Relaxed surfaces of HfNi2Si2 (I4/mmm)

Miller indices refer to the conventional cell with roughly a = 3.8 Å, c = 9.4 Å. A slab's termination, or an adsorbate's site, needn't be the most stable one. Unless it was free, the lattice is the bulk crystal's, which may come from another functional.

A (001) slab (4 Hf, 8 Ni and 8 Si atoms), relaxed in RPBE:
20
Lattice="3.7844 0 0 0 7.5689 0 0 0 24.745" pbc="T T F"
Hf 0 0 7.94
Si 1.892 1.889 8.531
Si 1.892 5.679 8.531
Ni 0 1.902 9.882
Ni 1.892 3.784 9.899
Ni 0 5.667 9.882
Ni 1.892 0 10.039
Si 0 0 11.214
Si 0 3.784 11.208
Hf 1.892 1.899 12.372
Hf 1.892 5.67 12.372
Si 0 0 13.531
Si 0 3.784 13.537
Ni 1.892 0 14.706
Ni 1.892 3.784 14.846
Ni 0 1.902 14.863
Ni 0 5.667 14.863
Si 1.892 1.889 16.214
Si 1.892 5.679 16.214
Hf 0 0 16.805

A (001) slab with H added as an adsorbate (1 H, 8 Hf, 16 Ni and 16 Si atoms), relaxed in RPBE with the first 26 atoms held:
41
Lattice="7.5689 0 0 0 7.5689 0 0 0 24.745" pbc="T T F"
Hf 0 0 6.69
Hf 3.784 0 6.69
Si 1.892 1.889 7.281
Si 5.677 1.889 7.281
Si 1.892 5.679 7.281
Si 5.677 5.679 7.281
Ni 0 1.902 8.632
Ni 3.784 1.902 8.632
Ni 1.892 3.784 8.649
Ni 5.677 3.784 8.649
Ni 0 5.667 8.632
Ni 3.784 5.667 8.632
Ni 1.892 0 8.789
Ni 5.677 0 8.789
Si 0 0 9.964
Si 3.784 0 9.964
Si 0 3.784 9.958
Si 3.784 3.784 9.958
Hf 1.892 1.899 11.122
Hf 5.677 1.899 11.122
Hf 1.892 5.67 11.122
Hf 5.677 5.67 11.122
Si 0 0 12.281
Si 3.784 0 12.281
Si 0 3.784 12.287
Si 3.784 3.784 12.287
Ni 1.892 0 13.454
Ni 5.677 0 13.47
Ni 1.892 3.784 13.496
Ni 3.845 1.899 13.607
Ni 7.509 1.899 13.607
Ni 3.845 5.67 13.607
Ni 7.509 5.67 13.607
Ni 5.677 3.785 13.653
Si 1.892 1.945 14.791
Si 1.892 5.624 14.791
Si 5.677 1.829 15.033
Si 5.677 5.74 15.033
Hf 0.156 0 15.632
Hf 3.628 0 15.632
H 1.892 0 16.829

A (001) slab with H added as an adsorbate (1 H, 8 Hf, 16 Ni and 16 Si atoms), relaxed in RPBE with the first 26 atoms held:
41
Lattice="7.5689 0 0 0 7.5689 0 0 0 24.745" pbc="T T F"
Hf 0 0 6.69
Hf 3.784 0 6.69
Si 1.892 1.889 7.281
Si 5.677 1.889 7.281
Si 1.892 5.679 7.281
Si 5.677 5.679 7.281
Ni 0 1.902 8.632
Ni 3.784 1.902 8.632
Ni 1.892 3.784 8.649
Ni 5.677 3.784 8.649
Ni 0 5.667 8.632
Ni 3.784 5.667 8.632
Ni 1.892 0 8.789
Ni 5.677 0 8.789
Si 0 0 9.964
Si 3.784 0 9.964
Si 0 3.784 9.958
Si 3.784 3.784 9.958
Hf 1.892 1.899 11.122
Hf 5.677 1.899 11.122
Hf 1.892 5.67 11.122
Hf 5.677 5.67 11.122
Si 0 0 12.281
Si 3.784 0 12.281
Si 0 3.784 12.287
Si 3.784 3.784 12.287
Ni 1.896 0 13.442
Ni 5.673 0 13.442
Ni 0 1.907 13.608
Ni 3.784 1.9 13.593
Ni 1.893 3.785 13.594
Ni 5.675 3.785 13.594
Ni 0 5.662 13.608
Ni 3.784 5.668 13.593
Si 1.891 1.868 14.933
Si 5.678 1.868 14.933
Si 1.891 5.701 14.933
Si 5.678 5.701 14.933
Hf 3.784 0 15.57
Hf 0 0.001 15.751
H 0 0.001 17.628

A (001) slab with CO added as an adsorbate (1 C, 8 Hf, 16 Ni, 1 O and 16 Si atoms), relaxed in RPBE with the first 26 atoms held:
42
Lattice="7.5689 0 0 0 7.5689 0 0 0 24.745" pbc="T T F"
Hf 0 0 6.69
Hf 3.784 0 6.69
Si 1.892 1.889 7.281
Si 5.677 1.889 7.281
Si 1.892 5.679 7.281
Si 5.677 5.679 7.281
Ni 0 1.902 8.632
Ni 3.784 1.902 8.632
Ni 1.892 3.784 8.649
Ni 5.677 3.784 8.649
Ni 0 5.667 8.632
Ni 3.784 5.667 8.632
Ni 1.892 0 8.789
Ni 5.677 0 8.789
Si 0 0 9.964
Si 3.784 0 9.964
Si 0 3.784 9.958
Si 3.784 3.784 9.958
Hf 1.892 1.899 11.122
Hf 5.677 1.899 11.122
Hf 1.892 5.67 11.122
Hf 5.677 5.67 11.122
Si 0 0 12.281
Si 3.784 0 12.281
Si 0 3.784 12.287
Si 3.784 3.784 12.287
Ni 1.891 0.001 13.401
Ni 5.682 0 13.453
Ni 1.891 3.785 13.54
Ni 3.822 1.902 13.614
Ni 7.534 1.906 13.62
Ni 5.676 3.785 13.628
Ni 3.82 5.667 13.617
Ni 7.535 5.664 13.62
Si 1.897 1.897 14.817
Si 1.896 5.673 14.819
Si 5.671 1.855 14.992
Si 5.672 5.716 14.993
Hf 0.068 0.002 15.665
Hf 3.652 0.003 15.671
C 1.994 0.014 17.064
O 0.933 0.014 17.723

A (001) slab with CO added as an adsorbate (1 C, 8 Hf, 16 Ni, 1 O and 16 Si atoms), relaxed in RPBE with the first 26 atoms held:
42
Lattice="7.5689 0 0 0 7.5689 0 0 0 24.745" pbc="T T F"
Hf 0 0 6.69
Hf 3.784 0 6.69
Si 1.892 1.889 7.281
Si 5.677 1.889 7.281
Si 1.892 5.679 7.281
Si 5.677 5.679 7.281
Ni 0 1.902 8.632
Ni 3.784 1.902 8.632
Ni 1.892 3.784 8.649
Ni 5.677 3.784 8.649
Ni 0 5.667 8.632
Ni 3.784 5.667 8.632
Ni 1.892 0 8.789
Ni 5.677 0 8.789
Si 0 0 9.964
Si 3.784 0 9.964
Si 0 3.784 9.958
Si 3.784 3.784 9.958
Hf 1.892 1.899 11.122
Hf 5.677 1.899 11.122
Hf 1.892 5.67 11.122
Hf 5.677 5.67 11.122
Si 0 0 12.281
Si 3.784 0 12.281
Si 0 3.784 12.287
Si 3.784 3.784 12.287
Ni 1.897 0 13.456
Ni 5.673 0 13.455
Ni 0 1.907 13.605
Ni 3.783 1.901 13.617
Ni 1.895 3.784 13.594
Ni 5.673 3.784 13.593
Ni 0 5.663 13.605
Ni 3.783 5.668 13.617
Si 5.683 1.891 14.948
Si 5.683 5.677 14.948
Si 1.884 1.89 14.953
Si 1.884 5.679 14.953
Hf 3.783 0 15.56
Hf 7.562 -0.001 15.629
C 7.455 7.553 17.893
O 7.398 7.542 19.048
